Relaxed structures from a DFT study of these cases:
- bis(ethylbenzene)molybdenum adsorbed on hydroxylated monoclinic ZrO2(-111), with 4.5 bridging OH per nm²
- the reaction O-H* + Mo(PhEt)2 → O-Mo(PhEt)(PhEt·H)* (Mo(PhEt)2 = bis(ethylbenzene)molybdenum) on hydroxylated monoclinic ZrO2(-111), with 4.5 bridging OH per nm²
- the reaction Mo(PhEt)2 → Mo(PhEt)* + PhEt (Mo(PhEt)2 = bis(ethylbenzene)molybdenum) on hydroxylated monoclinic ZrO2(-111), with 4.5 bridging OH per nm²

They can include metastable forms and reference structures, such as a clean host or a free molecule. Learned potentials proposed many of the starting structures, and made any amorphous part.

A slab (C16H32MoO78Zr36), relaxed in r2SCAN+rVV10 with the first 45 atoms held:
163
Lattice="11.9703 0 0 -4.9808 11.1149 0 0 0 32.5" pbc="T T F"
H 0.136 2.003 6.001
H 6.455 5.707 6.001
H 0.808 9.414 6
H 7.439 2.71 6.131
H 1.79 6.416 6.131
H -3.862 10.115 6.135
O -0.314 2.757 6.399
O 6.005 6.461 6.4
O 0.357 10.167 6.4
O 7.946 3.331 6.665
O 2.297 7.037 6.664
O -3.355 10.739 6.665
O 10.665 0.424 7.316
O 5.014 4.129 7.315
O -0.636 7.834 7.316
O 4.15 0.677 7.63
O 8.146 0.699 7.563
Zr 9.684 2.355 7.648
O -1.501 4.382 7.631
O 2.496 4.404 7.561
Zr 4.033 6.059 7.648
O -3.154 8.109 7.562
O 4.819 8.087 7.63
Zr -1.617 9.764 7.648
Zr 3.741 2.632 8.046
Zr -1.91 6.337 8.046
Zr 4.411 10.042 8.046
Zr 6.226 0.108 8.101
Zr 0.575 3.813 8.1
Zr 6.894 7.518 8.101
O 1.75 2.014 8.175
O 8.07 5.719 8.178
O 2.42 9.424 8.178
Zr 0.501 0.4 8.405
Zr 6.821 4.106 8.405
Zr 1.17 7.811 8.405
O 5.89 2.14 8.743
O 0.24 5.845 8.743
O 6.559 9.55 8.743
O -0.659 2.231 9.026
O 5.661 5.936 9.027
O 0.01 9.641 9.027
O 8.57 3.07 9.241
O 2.919 6.775 9.241
O -2.731 10.48 9.24
O 3.798 3.016 9.986
O -1.853 6.721 9.988
O 4.467 10.422 9.989
O 6.686 0.195 10.317
O 1.033 3.901 10.315
O 7.356 7.606 10.318
O 0.243 0.315 10.545
O 6.561 4.02 10.545
O 0.91 7.727 10.546
Zr 5.563 2.031 10.844
Zr -0.09 5.736 10.843
Zr 6.233 9.441 10.844
O 4.246 0.465 11.009
O -1.405 4.168 11.01
O 4.916 7.875 11.01
Zr -0.284 2.34 11.17
Zr 6.036 6.045 11.168
Zr 0.388 9.751 11.171
Zr 8.619 3.555 11.264
Zr 2.967 7.268 11.264
Zr -2.68 10.968 11.263
O 9.743 1.725 11.421
O 4.092 5.435 11.423
O -1.556 9.137 11.428
Zr 8.424 0.158 11.587
Zr 2.773 3.867 11.579
Zr -2.876 7.569 11.586
O 1.776 1.877 11.882
O 8.095 5.579 11.887
O 2.442 9.287 11.889
O 7.301 1.994 12.111
O 1.65 5.701 12.107
O -3.995 9.406 12.114
O 4.536 2.887 12.433
O -1.117 6.579 12.44
O 5.216 10.292 12.439
O -0.226 2.841 13.197
O 6.097 6.548 13.195
O 0.455 10.268 13.198
O 8.993 3.655 13.399
O 3.344 7.369 13.397
O -2.297 11.078 13.398
O 8.106 0.05 13.686
O 2.447 3.761 13.683
O -3.206 7.458 13.69
Zr 1.53 1.787 14.023
Zr 7.85 5.484 14.026
Zr 2.195 9.196 14.041
O 0.933 7.578 14.23
O 0.277 0.18 14.25
Zr 7.761 2.081 14.334
O 6.588 3.891 14.261
Zr 2.111 5.793 14.319
Zr -3.526 9.497 14.328
Zr 4.597 3.271 14.37
Zr -1.054 6.965 14.378
Zr 5.28 10.677 14.375
O 5.824 1.511 14.821
O 9.843 1.516 14.801
Zr -1.351 3.535 14.79
O 4.185 5.232 14.806
Zr 4.978 7.246 14.779
O -1.47 8.922 14.804
Zr -0.665 10.974 14.776
O 0.199 5.199 14.885
O 6.528 8.908 14.88
O 3.319 1.781 15.124
O -2.324 5.462 15.116
O 4.015 9.168 15.105
O 1.062 10 15.708
O 0.393 2.552 15.758
O 6.715 6.274 15.769
O 8.645 3.136 16.035
O 2.981 6.86 16.031
O -2.637 10.56 16.042
H 0.89 3.167 16.307
H 7.218 6.924 16.272
H 1.891 0.202 16.431
H 8.195 3.891 16.431
H 2.538 7.577 16.506
H 1.083 9.646 16.618
H 0.405 7.142 16.93
H 3.463 9.614 17.208
H -1.149 9.093 17.264
H 6.918 0.416 17.658
H 5.96 8.949 17.833
H -0.068 4.406 17.887
H 2.13 5.655 17.938
C 0.142 7.472 17.933
H 4.166 7.236 18.142
C -0.718 8.583 18.118
C 3.109 9.793 18.219
H 1.237 3.392 18.541
C 2.246 10.887 18.475
H 6.621 7.502 18.609
C 0.638 4.29 18.714
C 5.926 8.335 18.738
C 1.519 5.535 18.837
C 0.684 6.765 19.039
C 4.508 7.821 19.001
C 3.538 8.939 19.269
Mo 1.235 8.977 19.29
C -1.047 9.004 19.427
H 0.05 4.129 19.619
H 6.285 8.948 19.567
H -1.694 9.862 19.571
H 2.208 5.423 19.679
C 6.769 0.022 19.788
H 4.512 7.142 19.858
H 6.098 0.849 19.984
C 0.325 7.192 20.346
C -0.533 8.301 20.542
C 3.086 9.215 20.586
C 2.216 10.301 20.848
H 0.736 6.67 21.203
H 3.399 8.57 21.4
H -0.771 8.627 21.548
H 1.869 10.484 21.858

A slab (C16H32MoO78Zr36), relaxed in r2SCAN+rVV10 with the first 45 atoms held:
163
Lattice="11.9703 0 0 -4.9808 11.1149 0 0 0 32.5" pbc="T T F"
H 0.136 2.003 6.001
H 6.455 5.707 6.001
H 0.808 9.414 6
H 7.439 2.71 6.131
H 1.79 6.416 6.131
H -3.862 10.115 6.135
O -0.314 2.757 6.399
O 6.005 6.461 6.4
O 0.357 10.167 6.4
O 7.946 3.331 6.665
O 2.297 7.037 6.664
O -3.355 10.739 6.665
O 10.665 0.424 7.316
O 5.014 4.129 7.315
O -0.636 7.834 7.316
O 4.15 0.677 7.63
O 8.146 0.699 7.563
Zr 9.684 2.355 7.648
O -1.501 4.382 7.631
O 2.496 4.404 7.561
Zr 4.033 6.059 7.648
O -3.154 8.109 7.562
O 4.819 8.087 7.63
Zr -1.617 9.764 7.648
Zr 3.741 2.632 8.046
Zr -1.91 6.337 8.046
Zr 4.411 10.042 8.046
Zr 6.226 0.108 8.101
Zr 0.575 3.813 8.1
Zr 6.894 7.518 8.101
O 1.75 2.014 8.175
O 8.07 5.719 8.178
O 2.42 9.424 8.178
Zr 0.501 0.4 8.405
Zr 6.821 4.106 8.405
Zr 1.17 7.811 8.405
O 5.89 2.14 8.743
O 0.24 5.845 8.743
O 6.559 9.55 8.743
O -0.659 2.231 9.026
O 5.661 5.936 9.027
O 0.01 9.641 9.027
O 8.57 3.07 9.241
O 2.919 6.775 9.241
O -2.731 10.48 9.24
O 3.796 3.009 9.993
O -1.85 6.731 9.99
O 4.465 10.428 9.982
O 6.682 0.196 10.308
O 1.037 3.895 10.323
O 7.352 7.599 10.311
O 0.246 0.32 10.545
O 6.563 4.022 10.548
O 0.912 7.722 10.54
Zr 5.557 2.029 10.847
Zr 6.233 9.44 10.846
Zr -0.095 5.739 10.852
O 4.24 0.462 11.021
O -1.405 4.176 11.01
O 4.918 7.871 11.02
Zr 0.396 9.743 11.131
Zr -0.279 2.339 11.17
Zr 6.04 6.045 11.169
Zr 8.618 3.563 11.258
Zr 2.974 7.252 11.258
Zr -2.689 10.955 11.28
O 9.742 1.735 11.412
O 4.091 5.422 11.416
O -1.544 9.143 11.442
Zr 8.43 0.166 11.579
Zr 2.774 3.857 11.597
Zr -2.878 7.581 11.59
O 1.785 1.861 11.905
O 8.104 5.595 11.885
O 2.457 9.279 11.866
O 7.301 1.993 12.106
O 1.65 5.695 12.113
O -4.003 9.399 12.086
O 5.206 10.314 12.427
O 4.541 2.874 12.458
O -1.102 6.613 12.454
O 0.496 10.302 13.144
O -0.217 2.85 13.186
O 6.088 6.509 13.197
O 8.985 3.658 13.378
O 3.347 7.354 13.393
O -2.337 11.046 13.463
O 8.103 0.049 13.687
O 2.449 3.749 13.708
O -3.175 7.489 13.706
Zr 1.526 1.774 14.045
Zr 7.835 5.489 14.024
Zr 2.235 9.176 14.004
O 0.918 7.627 14.218
O 0.256 0.181 14.268
Zr 7.794 2.098 14.318
O 6.589 3.882 14.275
Zr 2.102 5.795 14.328
Zr 4.598 3.261 14.4
Zr -1.061 7.025 14.393
Zr -3.575 9.471 14.413
Zr 5.261 10.669 14.376
O 6.43 8.864 14.719
Zr -0.566 10.978 14.674
O 9.844 1.535 14.771
Zr -1.34 3.571 14.762
O 4.186 5.212 14.819
Zr 4.98 7.243 14.791
O 5.867 1.497 14.855
O 0.178 5.254 14.859
O -1.476 9.052 14.899
O -2.315 5.465 15.045
O 3.336 1.709 15.129
O 3.969 9.164 15.112
O 0.401 2.626 15.739
O 1.096 9.979 15.736
O 6.755 6.301 15.756
O 8.684 3.163 16.023
O 2.941 6.839 16.022
H 0.908 3.19 16.331
H 7.252 6.894 16.346
H 1.614 10.593 16.267
H 8.231 3.906 16.439
H 2.478 7.572 16.444
O -3.434 10.193 16.405
H -4.13 10.861 16.568
H -2.107 6.604 16.796
H -0.524 8.588 17.012
H 4.833 10.122 16.966
H 10.89 1.273 17.102
H 5.047 7.693 17.393
C 11.222 0.462 17.734
C -2.084 7.234 17.677
C 5.653 10.315 17.657
C -1.151 8.281 17.841
Mo -3.273 9.041 18.242
C 5.257 7.967 18.435
C 6.032 9.256 18.483
C 0.251 0.658 18.696
H 8.334 6.04 18.661
H 3.295 8.842 18.738
H 0.75 1.619 18.766
C -2.978 6.899 18.752
H 5.862 7.153 18.841
C -1.198 9.106 18.986
H 3.374 7.115 19.114
H -0.531 9.954 19.087
C 3.92 8.058 19.172
C 6.948 9.483 19.562
C -4.394 10.772 19.605
C -2.857 7.562 19.995
C -2.05 8.721 20.073
H 4.076 8.306 20.224
H -3.748 11.015 20.439
H 6.865 8.887 20.462
H 7.372 6.68 20.87
H -2.065 9.315 20.981
C 8.344 7.073 21.187
H 9.316 5.133 21.263
C 9.121 5.98 21.923
H 8.143 7.901 21.875
H -1.886 6.359 22.268
H 8.565 5.618 22.79

A slab (C16H32MoO78Zr36), relaxed in r2SCAN+rVV10 with the first 45 atoms held:
163
Lattice="11.9703 0 0 -4.9808 11.1149 0 0 0 32.5" pbc="T T F"
H 0.136 2.003 6.001
H 6.455 5.707 6.001
H 0.808 9.414 6
H 7.439 2.71 6.131
H 1.79 6.416 6.131
H -3.862 10.115 6.135
O -0.314 2.757 6.399
O 6.005 6.461 6.4
O 0.357 10.167 6.4
O 7.946 3.331 6.665
O 2.297 7.037 6.664
O -3.355 10.739 6.665
O 10.665 0.424 7.316
O 5.014 4.129 7.315
O -0.636 7.834 7.316
O 4.15 0.677 7.63
O 8.146 0.699 7.563
Zr 9.684 2.355 7.648
O -1.501 4.382 7.631
O 2.496 4.404 7.561
Zr 4.033 6.059 7.648
O -3.154 8.109 7.562
O 4.819 8.087 7.63
Zr -1.617 9.764 7.648
Zr 3.741 2.632 8.046
Zr -1.91 6.337 8.046
Zr 4.411 10.042 8.046
Zr 6.226 0.108 8.101
Zr 0.575 3.813 8.1
Zr 6.894 7.518 8.101
O 1.75 2.014 8.175
O 8.07 5.719 8.178
O 2.42 9.424 8.178
Zr 0.501 0.4 8.405
Zr 6.821 4.106 8.405
Zr 1.17 7.811 8.405
O 5.89 2.14 8.743
O 0.24 5.845 8.743
O 6.559 9.55 8.743
O -0.659 2.231 9.026
O 5.661 5.936 9.027
O 0.01 9.641 9.027
O 8.57 3.07 9.241
O 2.919 6.775 9.241
O -2.731 10.48 9.24
O 3.798 3.016 9.985
O -1.853 6.72 9.988
O 4.467 10.421 9.99
O 6.686 0.195 10.317
O 1.033 3.901 10.315
O 7.356 7.607 10.32
O 0.242 0.314 10.545
O 6.561 4.02 10.546
O 0.91 7.727 10.546
Zr 5.564 2.03 10.843
Zr -0.09 5.736 10.844
Zr 6.232 9.441 10.846
O 4.245 0.465 11.007
O -1.405 4.168 11.012
O 4.916 7.874 11.011
Zr -0.285 2.34 11.169
Zr 6.036 6.046 11.171
Zr 0.389 9.75 11.171
Zr 8.618 3.554 11.263
Zr 2.968 7.268 11.264
Zr -2.68 10.969 11.26
O 9.742 1.724 11.419
O 4.092 5.435 11.423
O -1.557 9.138 11.427
Zr 8.424 0.156 11.587
Zr 2.773 3.867 11.577
Zr -2.875 7.568 11.587
O 1.774 1.878 11.881
O 8.096 5.577 11.886
O 2.444 9.287 11.889
O 7.302 1.993 12.111
O 1.654 5.702 12.106
O -3.996 9.406 12.115
O 4.535 2.885 12.431
O -1.117 6.579 12.441
O 5.215 10.289 12.445
O -0.23 2.832 13.198
O 6.097 6.545 13.198
O 0.458 10.273 13.193
O 8.992 3.652 13.397
O 3.349 7.376 13.401
O -2.306 11.083 13.396
O 8.106 0.048 13.688
O 2.443 3.758 13.681
O -3.21 7.455 13.691
Zr 1.524 1.787 14.023
Zr 7.846 5.482 14.025
Zr 2.199 9.198 14.043
O 0.937 7.578 14.218
O 0.273 0.181 14.266
Zr 7.762 2.081 14.331
O 6.589 3.887 14.262
Zr 2.116 5.792 14.314
Zr -3.532 9.496 14.321
Zr 4.596 3.267 14.367
Zr -1.057 6.962 14.382
Zr 5.273 10.672 14.384
O 5.824 1.506 14.812
O 9.842 1.513 14.807
Zr -1.352 3.538 14.791
O 4.19 5.228 14.785
Zr 4.974 7.247 14.789
O -1.474 8.929 14.779
Zr -0.671 10.975 14.765
O 0.2 5.192 14.86
O 6.522 8.903 14.879
O 3.317 1.779 15.123
O -2.326 5.461 15.114
O 4.003 9.172 15.13
O 1.046 9.997 15.709
O 0.394 2.569 15.77
O 6.713 6.267 15.772
O 8.647 3.138 16.033
O 3.006 6.836 16.04
O -2.643 10.554 16.042
H 0.902 3.219 16.266
H 7.229 6.897 16.286
H 1.884 0.197 16.429
H 8.194 3.89 16.431
H 0.398 7.475 16.435
H 2.59 7.543 16.554
H 1.042 9.59 16.596
H -1.363 9.086 17.23
H 6.103 0.783 17.314
H 2.943 10.254 17.41
C 0.05 7.443 17.463
C -0.908 8.384 17.921
H 1.373 5.808 17.992
H -3.837 8.8 18.216
H 6.34 3.06 18.295
C 6.055 0.909 18.399
C 0.622 6.502 18.35
C 2.647 10.019 18.428
H 7.837 2.147 18.484
H 3.989 8.316 18.577
H 4.998 0.99 18.671
C 6.79 2.194 18.787
C 3.253 8.923 19.093
C 1.667 10.818 19.073
Mo 0.987 8.599 19.201
C -1.306 8.396 19.28
C -3.77 8.852 19.306
H -2.2 10.326 19.275
C 0.24 6.516 19.711
H 8 7.857 19.709
C -2.382 9.345 19.723
H 7.419 9.528 19.657
H 6.75 2.359 19.866
C -0.719 7.458 20.168
H 0.684 5.815 20.407
C 2.905 8.635 20.434
C 1.308 10.497 20.408
H -2.335 9.471 20.809
H 3.358 7.794 20.946
H 0.55 11.089 20.911
C 1.934 9.424 21.091
H -0.998 7.473 21.216
H 1.642 9.187 22.107

A slab (C16H32MoO78Zr36), relaxed in r2SCAN+rVV10 with the first 45 atoms held:
163
Lattice="11.9703 0 0 -4.9808 11.1149 0 0 0 32.5" pbc="T T F"
H 0.136 2.003 6.001
H 6.455 5.707 6.001
H 0.808 9.414 6
H 7.439 2.71 6.131
H 1.79 6.416 6.131
H -3.862 10.115 6.135
O -0.314 2.757 6.399
O 6.005 6.461 6.4
O 0.357 10.167 6.4
O 7.946 3.331 6.665
O 2.297 7.037 6.664
O -3.355 10.739 6.665
O 10.665 0.424 7.316
O 5.014 4.129 7.315
O -0.636 7.834 7.316
O 4.15 0.677 7.63
O 8.146 0.699 7.563
Zr 9.684 2.355 7.648
O -1.501 4.382 7.631
O 2.496 4.404 7.561
Zr 4.033 6.059 7.648
O -3.154 8.109 7.562
O 4.819 8.087 7.63
Zr -1.617 9.764 7.648
Zr 3.741 2.632 8.046
Zr -1.91 6.337 8.046
Zr 4.411 10.042 8.046
Zr 6.226 0.108 8.101
Zr 0.575 3.813 8.1
Zr 6.894 7.518 8.101
O 1.75 2.014 8.175
O 8.07 5.719 8.178
O 2.42 9.424 8.178
Zr 0.501 0.4 8.405
Zr 6.821 4.106 8.405
Zr 1.17 7.811 8.405
O 5.89 2.14 8.743
O 0.24 5.845 8.743
O 6.559 9.55 8.743
O -0.659 2.231 9.026
O 5.661 5.936 9.027
O 0.01 9.641 9.027
O 8.57 3.07 9.241
O 2.919 6.775 9.241
O -2.731 10.48 9.24
O 3.807 3.009 9.983
O -1.851 6.714 9.992
O 4.46 10.408 9.988
O 6.682 0.187 10.319
O 1.032 3.905 10.311
O 7.351 7.609 10.325
O 0.234 0.309 10.541
O 6.556 4.019 10.548
O 0.919 7.726 10.545
Zr -0.108 5.741 10.836
Zr 6.234 9.445 10.847
Zr 5.565 2.028 10.854
O 4.249 0.465 11.022
O -1.403 4.171 11.021
O 4.918 7.873 11.038
Zr -0.288 2.336 11.167
Zr 6.05 6.04 11.188
Zr 0.385 9.746 11.177
Zr 8.614 3.557 11.261
Zr 2.986 7.276 11.269
Zr -2.682 10.965 11.258
O 9.738 1.723 11.41
O 4.084 5.436 11.446
O -1.561 9.138 11.407
Zr 2.782 3.842 11.548
Zr 8.42 0.156 11.585
Zr -2.873 7.57 11.598
O 1.768 1.868 11.866
O 8.124 5.578 11.859
O 2.44 9.275 11.907
O 7.298 1.991 12.098
O 1.646 5.703 12.101
O -3.994 9.408 12.111
O 4.529 2.886 12.447
O 5.2 10.304 12.432
O -1.062 6.628 12.46
O -0.234 2.817 13.192
O 6.119 6.492 13.198
O 0.421 10.207 13.213
O 8.978 3.648 13.391
O -2.312 11.079 13.393
O 3.303 7.37 13.48
O 2.437 3.732 13.632
O 8.073 0.059 13.68
O -3.199 7.452 13.684
Zr 1.509 1.768 14.022
Zr 7.853 5.469 14.026
Zr 2.168 9.194 14.063
O 6.539 3.871 14.188
Zr 2.058 5.733 14.18
O 0.257 0.178 14.261
Zr 7.722 2.087 14.315
Zr -3.528 9.5 14.321
Zr 4.555 3.317 14.395
Zr -1.053 6.965 14.417
Zr 5.242 10.683 14.372
O 0.974 7.552 14.481
O 5.789 1.519 14.829
O 9.821 1.518 14.795
Zr -1.361 3.525 14.782
O 0.183 5.149 14.819
Zr 5.068 7.309 14.849
O -1.473 8.93 14.791
O 6.493 8.923 14.765
Zr -0.693 10.983 14.802
O 3.956 5.3 14.959
O 3.302 1.804 15.116
O -2.305 5.453 15.105
O 3.944 9.21 15.133
O 6.753 6.195 15.66
O 0.381 2.551 15.761
O 1.03 10.034 15.772
O 8.594 3.138 16.007
O -2.636 10.579 16.014
H 0.891 3.144 16.324
H 1.53 10.584 16.382
H 1.894 0.194 16.455
H 8.122 3.849 16.454
H 6.807 6.262 16.641
H 5.866 3.93 16.776
O 4.778 7.423 16.913
H 8.014 7.97 16.877
H 4.145 8.13 17.075
H 3.238 4.251 17.369
H 8.872 5.619 17.422
H 6.45 9.767 17.533
H -1.442 7.479 17.611
H 6.134 1.609 17.686
H 4.446 2.118 17.835
C 5.879 3.761 17.864
C 7.67 8.028 17.905
H -0.717 5.893 17.957
C 3.636 4.93 18.119
C 5.465 2.32 18.176
H 6.922 3.907 18.171
C -1.443 6.633 18.307
C 6.815 9.086 18.296
C 9.128 6.02 18.407
H 1.863 6.103 18.395
C 5.022 4.798 18.542
C 2.899 5.92 18.663
C 8.086 7.018 18.82
Mo 5.806 7.086 18.839
H 9.132 5.181 19.11
H 5.496 2.139 19.252
H -1.101 7.013 19.272
C 6.273 9.147 19.596
C 3.56 6.751 19.655
C 5.34 5.146 19.895
H 5.625 9.96 19.899
H 3.025 7.609 20.051
C 7.645 7.16 20.165
H 6.117 4.637 20.458
C 4.562 6.164 20.481
C 6.721 8.169 20.542
H 7.917 6.396 20.888
H 4.732 6.476 21.505
H 6.348 8.2 21.559

A slab (C16H32MoO78Zr36), relaxed in r2SCAN+rVV10 with the first 45 atoms held:
163
Lattice="11.9703 0 0 -4.9808 11.1149 0 0 0 32.5" pbc="T T F"
H 0.136 2.003 6.001
H 6.455 5.707 6.001
H 0.808 9.414 6
H 7.439 2.71 6.131
H 1.79 6.416 6.131
H -3.862 10.115 6.135
O -0.314 2.757 6.399
O 6.005 6.461 6.4
O 0.357 10.167 6.4
O 7.946 3.331 6.665
O 2.297 7.037 6.664
O -3.355 10.739 6.665
O 10.665 0.424 7.316
O 5.014 4.129 7.315
O -0.636 7.834 7.316
O 4.15 0.677 7.63
O 8.146 0.699 7.563
Zr 9.684 2.355 7.648
O -1.501 4.382 7.631
O 2.496 4.404 7.561
Zr 4.033 6.059 7.648
O -3.154 8.109 7.562
O 4.819 8.087 7.63
Zr -1.617 9.764 7.648
Zr 3.741 2.632 8.046
Zr -1.91 6.337 8.046
Zr 4.411 10.042 8.046
Zr 6.226 0.108 8.101
Zr 0.575 3.813 8.1
Zr 6.894 7.518 8.101
O 1.75 2.014 8.175
O 8.07 5.719 8.178
O 2.42 9.424 8.178
Zr 0.501 0.4 8.405
Zr 6.821 4.106 8.405
Zr 1.17 7.811 8.405
O 5.89 2.14 8.743
O 0.24 5.845 8.743
O 6.559 9.55 8.743
O -0.659 2.231 9.026
O 5.661 5.936 9.027
O 0.01 9.641 9.027
O 8.57 3.07 9.241
O 2.919 6.775 9.241
O -2.731 10.48 9.24
O 3.797 3.014 9.99
O -1.853 6.716 9.99
O 4.468 10.426 9.985
O 6.683 0.197 10.316
O 1.035 3.903 10.32
O 7.356 7.603 10.317
O 0.241 0.315 10.546
O 6.562 4.021 10.546
O 0.91 7.724 10.545
Zr 5.559 2.032 10.847
Zr -0.09 5.737 10.848
Zr 6.232 9.439 10.842
O 4.244 0.465 11.009
O -1.403 4.168 11.017
O 4.915 7.873 11.005
Zr -0.281 2.341 11.172
Zr 6.037 6.045 11.169
Zr 0.384 9.75 11.166
Zr 8.62 3.556 11.263
Zr 2.969 7.262 11.259
Zr -2.684 10.97 11.263
O 9.745 1.725 11.424
O 4.092 5.432 11.42
O -1.559 9.138 11.42
Zr 8.423 0.16 11.58
Zr 2.777 3.862 11.589
Zr -2.873 7.568 11.587
O 1.773 1.878 11.885
O 8.099 5.579 11.886
O 2.443 9.286 11.878
O 7.302 1.997 12.108
O 1.653 5.701 12.116
O -3.998 9.4 12.106
O 4.542 2.88 12.45
O -1.108 6.593 12.447
O 5.199 10.28 12.434
O -0.224 2.839 13.207
O 6.098 6.548 13.192
O 0.446 10.251 13.191
O 8.995 3.658 13.398
O 3.342 7.375 13.39
O -2.304 11.078 13.394
O 8.092 0.05 13.681
O 2.449 3.752 13.691
O -3.206 7.458 13.694
Zr 1.525 1.785 14.036
Zr 7.848 5.484 14.023
Zr 2.198 9.194 14.016
O 0.263 0.165 14.206
Zr 7.762 2.085 14.324
O 6.586 3.886 14.257
Zr 2.111 5.79 14.32
O 0.94 7.596 14.268
Zr -3.544 9.493 14.317
Zr 4.6 3.265 14.393
Zr -1.05 6.972 14.392
Zr 5.268 10.675 14.369
O 9.825 1.51 14.8
Zr -1.347 3.539 14.788
O 0.187 5.209 14.845
O 4.187 5.232 14.778
Zr 4.969 7.257 14.776
O -1.462 8.943 14.785
Zr -0.682 10.949 14.773
O 5.844 1.484 14.858
O 6.509 8.905 14.874
O 3.325 1.756 15.124
O -2.331 5.464 15.115
O 3.992 9.181 15.114
O 0.38 2.526 15.731
O 6.708 6.274 15.766
O 1.063 9.977 15.767
O 8.636 3.13 16.036
O 3.021 6.863 16.023
O -2.696 10.535 16.034
H 7.22 6.907 16.28
H 1.57 10.63 16.264
H 1.799 0.155 16.424
H 8.189 3.88 16.447
H 2.579 7.629 16.409
H 0.71 2.763 16.613
H 5.596 4.43 16.969
H 5 2.747 17.129
H -0.589 4.385 17.121
H -1.184 6.746 17.076
H -0.044 8.131 17.098
H 3.122 4.443 17.174
H 2.521 1.956 17.32
C 5.097 3.717 17.632
H 1.23 6.084 17.584
C -0.51 7.348 17.701
H 10.211 2.359 18.083
C 3.727 4.244 18.064
C -0.665 4.232 18.194
C 2.413 2.116 18.388
C 0.533 6.434 18.35
H -1.146 7.835 18.444
H 5.751 3.548 18.491
H 3.835 5.209 18.565
H 1.306 0.282 18.75
C -1.317 3.099 18.739
C 2.999 3.28 18.954
C -0.094 5.239 19.01
H 1.125 6.994 19.081
C 1.758 1.159 19.199
Mo 0.795 3.201 19.617
C 10.562 2.973 20.146
C 2.935 3.455 20.36
C -0.188 5.093 20.418
C 1.682 1.356 20.598
H 10.074 2.112 20.585
H 3.371 4.342 20.806
C -0.847 3.97 20.981
H 0.247 5.846 21.065
H 1.166 0.637 21.222
C 2.282 2.501 21.179
H -0.9 3.864 22.058
H 2.219 2.661 22.249
